Relaxed surfaces of Sr4Be6SiAl (P-6m2)

Miller indices refer to the conventional cell with roughly a = 8.0 Å, c = 4.5 Å. A slab's termination, or an adsorbate's site, needn't be the most stable one. Unless it was free, the lattice is the bulk crystal's, which may come from another functional.

A (10-12) slab (10 Al, 60 Be, 10 Si and 40 Sr atoms), relaxed in r2SCAN+rVV10 with the first 44 atoms held:
120
Lattice="14.7644 0 0 0.0268 16.1414 0 0 0 26.5779" pbc="T T F"
Si 2.911 0.016 11.436
Si 2.925 8.087 11.436
Be 3.117 4.026 11.503
Be 3.131 12.097 11.503
Be 3.994 1.948 11.799
Be 4.001 6.116 11.799
Be 4.007 10.019 11.799
Be 4.014 14.187 11.799
Sr 12.511 0.003 12.182
Sr 12.463 4.041 12.164
Sr 12.524 8.074 12.182
Sr 12.476 12.111 12.164
Be 6.138 2.203 12.521
Be 6.157 5.875 12.525
Be 6.151 10.274 12.521
Be 6.171 13.946 12.525
Al 7.336 0.01 12.925
Al 7.349 8.081 12.925
Be 7.422 4.033 12.952
Be 7.435 12.104 12.952
Sr 1.086 1.985 13.305
Sr 1.098 6.108 13.307
Sr 1.099 10.055 13.305
Sr 1.111 14.178 13.307
Si 9.549 4.053 13.668
Be 9.755 8.063 13.735
Si 9.562 12.123 13.668
Be 9.768 16.134 13.735
Be 10.625 2.082 14.031
Be 10.632 5.985 14.031
Be 10.638 10.153 14.031
Be 10.645 14.056 14.031
Sr 4.323 0.006 14.396
Sr 4.384 4.04 14.414
Sr 4.336 8.077 14.396
Sr 4.398 12.111 14.414
Be 12.782 1.841 14.757
Be 12.776 6.24 14.753
Be 12.795 9.912 14.757
Be 12.789 14.31 14.753
Be 14.046 -0.001 15.184
Al 13.973 4.047 15.157
Be 14.059 8.069 15.184
Al 13.987 12.117 15.157
Sr 13.842 4.045 7.824
Sr 13.855 12.116 7.824
Be 10.288 2.199 8.528
Be 10.297 5.891 8.526
Be 10.301 10.27 8.528
Be 10.311 13.962 8.526
Be 9.132 4.049 8.714
Be 9.146 12.119 8.714
Al 11.075 0.009 8.93
Al 11.089 8.08 8.93
Sr 2.432 1.962 9.037
Sr 2.441 6.111 9.036
Sr 2.445 10.032 9.037
Sr 2.454 14.181 9.036
Si 11.222 4.044 9.248
Si 11.235 12.114 9.248
Be 13.637 0.004 9.408
Be 13.65 8.075 9.408
Be 12.267 1.943 9.477
Be 12.276 6.142 9.48
Be 12.28 10.013 9.477
Be 12.29 14.212 9.48
Sr 5.934 4.043 10.059
Sr 5.834 8.066 10.065
Sr 5.947 12.114 10.059
Sr 5.847 16.137 10.065
Be 14.318 1.884 10.24
Be 14.324 6.196 10.246
Be 14.331 9.955 10.24
Be 14.337 14.266 10.246
Be 0.681 0.005 10.662
Al 0.677 4.042 10.717
Be 0.694 8.076 10.662
Al 0.691 12.112 10.717
Sr 9.187 2.06 11.245
Sr 9.198 6.03 11.243
Sr 9.201 10.13 11.245
Sr 9.211 14.1 11.243
Sr 7.726 2.043 15.357
Sr 7.724 6.042 15.369
Sr 7.739 10.113 15.357
Sr 7.737 14.113 15.369
Si 1.494 0.006 15.774
Si 1.508 8.076 15.774
Be 1.614 4.043 16.051
Be 1.627 12.114 16.051
Be 2.601 1.979 16.311
Be 2.612 6.105 16.313
Be 2.614 10.05 16.311
Be 2.625 14.176 16.313
Sr 11.09 0.012 16.461
Sr 10.937 4.046 16.504
Sr 11.103 8.082 16.461
Sr 10.95 12.116 16.504
Be 4.729 1.918 17.071
Be 4.738 6.162 17.073
Be 4.742 9.989 17.071
Be 4.751 14.233 17.073
Be 5.738 4.035 17.31
Be 5.751 12.106 17.31
Al 3.331 0.007 17.53
Be 5.816 0.001 17.515
Al 3.345 8.078 17.53
Be 5.829 8.072 17.515
Sr 14.606 1.969 17.564
Sr 14.609 6.122 17.568
Sr 14.619 10.039 17.564
Sr 14.623 14.193 17.568
Si 7.855 4.033 17.85
Si 7.868 12.104 17.85
Be 6.508 2.225 18.02
Be 6.511 5.841 18.03
Be 6.522 10.296 18.02
Be 6.525 13.912 18.03
Sr 3.268 4.043 18.676
Sr 3.282 12.114 18.676

A (10-12) slab (10 Al, 60 Be, 10 Si and 40 Sr atoms), relaxed in r2SCAN+rVV10 with the first 48 atoms held:
120
Lattice="14.7644 0 0 0.0268 16.1414 0 0 0 26.2063" pbc="T T F"
Sr 12.511 0.003 11.041
Sr 12.463 4.041 11.023
Sr 12.524 8.074 11.041
Sr 12.476 12.111 11.023
Be 6.138 2.203 11.379
Be 6.157 5.875 11.384
Be 6.151 10.274 11.379
Be 6.171 13.946 11.384
Al 7.336 0.01 11.784
Be 7.422 4.033 11.811
Al 7.349 8.081 11.784
Be 7.435 12.104 11.811
Sr 1.086 1.985 12.164
Sr 1.098 6.108 12.166
Sr 1.099 10.055 12.164
Sr 1.111 14.178 12.166
Si 9.549 4.053 12.527
Si 9.562 12.123 12.527
Be 9.755 8.063 12.594
Be 9.768 16.134 12.594
Be 10.625 2.082 12.89
Be 10.632 5.985 12.89
Be 10.638 10.153 12.89
Be 10.645 14.056 12.89
Sr 4.323 0.006 13.255
Sr 4.384 4.04 13.273
Sr 4.336 8.077 13.255
Sr 4.398 12.111 13.273
Be 12.782 1.841 13.616
Be 12.776 6.24 13.611
Be 12.795 9.912 13.616
Be 12.789 14.31 13.611
Be 14.046 -0.001 14.042
Al 13.973 4.047 14.016
Be 14.059 8.069 14.042
Al 13.987 12.117 14.016
Sr 7.722 2.074 14.398
Sr 7.723 6.021 14.396
Sr 7.736 10.144 14.398
Sr 7.737 14.092 14.396
Si 1.409 0.018 14.758
Be 1.615 4.029 14.826
Si 1.422 8.089 14.758
Be 1.628 12.1 14.826
Be 2.492 1.951 15.122
Be 2.498 6.119 15.122
Be 2.505 10.021 15.122
Be 2.512 14.189 15.122
Sr 2.091 2.12 8.112
Si 11.284 4.044 8.109
Sr 2.085 5.962 8.106
Sr 2.104 10.19 8.112
Si 11.297 12.115 8.109
Sr 2.098 14.033 8.106
Be 12.347 2.133 8.242
Al 13.875 4.043 8.249
Be 12.353 5.954 8.243
Be 12.36 10.204 8.242
Al 13.889 12.114 8.249
Be 12.366 14.024 8.243
Be 13.413 0.007 8.306
Be 13.427 8.077 8.306
Sr 5.755 4.042 8.95
Sr 5.768 12.113 8.95
Sr 5.606 -0.001 9.024
Sr 5.619 8.07 9.024
Be 14.147 1.797 9.115
Be 14.151 6.286 9.122
Be 14.16 9.867 9.115
Be 14.164 14.357 9.122
Be 0.527 0.008 9.559
Be 0.541 8.079 9.559
Sr 9.262 2.104 10.031
Sr 9.263 5.985 10.022
Sr 9.276 10.175 10.031
Sr 9.276 14.055 10.022
Si 2.762 0.001 10.289
Si 2.776 8.072 10.289
Be 3.263 4.046 10.455
Be 3.276 12.116 10.455
Be 3.928 1.982 10.657
Be 3.929 6.097 10.663
Be 3.941 10.053 10.657
Be 3.942 14.168 10.663
Sr 11.036 0.005 15.298
Sr 11.018 4.039 15.312
Sr 11.049 8.075 15.298
Sr 11.031 12.11 15.312
Be 4.76 2.08 15.771
Be 4.761 6.004 15.759
Be 4.773 10.151 15.771
Be 4.774 14.074 15.759
Be 5.958 4.045 16.082
Be 5.972 12.115 16.082
Al 5.96 0 16.332
Al 5.973 8.071 16.332
Sr 14.276 1.969 16.566
Sr 14.285 6.118 16.56
Sr 14.29 10.039 16.566
Sr 14.298 14.189 16.56
Si 8.01 4.053 16.911
Si 8.023 12.123 16.911
Sr 3.256 4.044 17.428
Sr 3.269 12.115 17.428
Sr 3.017 0 17.492
Be 8.959 2.119 17.464
Be 8.956 5.987 17.464
Sr 3.031 8.071 17.492
Be 8.972 10.189 17.464
Be 8.969 14.057 17.464
Be 9.657 0.015 17.828
Be 9.671 8.086 17.828
Be 11.955 0.01 18.026
Be 10.926 1.805 17.958
Be 10.927 6.291 17.958
Be 11.969 8.081 18.026
Be 10.939 9.876 17.958
Be 10.94 14.362 17.958
Al 10.087 4.05 18.35
Al 10.101 12.121 18.35

A (10-11) slab (4 Al, 24 Be, 4 Si and 16 Sr atoms, net moment 1.3 μB), relaxed in r2SCAN+rVV10 with the first 20 atoms held:
48
Lattice="8.083 0 0 -4.0415 8.4253 0 0 0 30.4493" pbc="T T F"
Be 2.087 4.262 12.299
Be 5.996 4.262 12.299
Be 0 3.509 12.807
Si 4.041 3.347 12.916
Sr 4.041 6.546 13.599
Sr 0 6.582 13.575
Al 0 1.41 14.222
Be 4.041 1.461 14.187
Be 2.191 0.346 14.939
Be 5.892 0.346 14.939
Sr 2.07 3.711 15.51
Sr 6.013 3.711 15.51
Be -2.087 6.895 16.204
Be 2.087 6.895 16.204
Be 0 6.141 16.712
Si 4.041 5.98 16.821
Sr 0 0.754 17.504
Sr 4.041 0.789 17.48
Al 0 4.043 18.127
Be 4.041 4.094 18.092
Sr -1.977 7.201 7.773
Sr 1.977 7.201 7.773
Be 2.011 1.578 8.721
Be 6.072 1.578 8.721
Be 0 0.964 8.91
Si 4.041 0.879 9
Sr 0 4.012 9.731
Sr 4.041 4.002 9.799
Be 0 7.294 10.217
Al 4.041 7.262 10.255
Be -1.869 6.183 10.958
Be 1.869 6.183 10.958
Sr 2.081 1.091 11.69
Sr 6.002 1.091 11.69
Be 2.149 3.164 18.887
Be 5.934 3.164 18.887
Sr -2.089 6.287 19.335
Sr 2.089 6.287 19.335
Be 4.041 2.579 19.6
Be 2.124 1.472 20.237
Be 5.959 1.472 20.237
Si 0 0.454 20.677
Al 4.041 0.361 21.003
Sr 0 3.455 21.351
Be -2.192 8.223 21.643
Be 2.192 8.223 21.643
Be 4.041 7.058 21.819
Sr 4.041 3.805 22.178
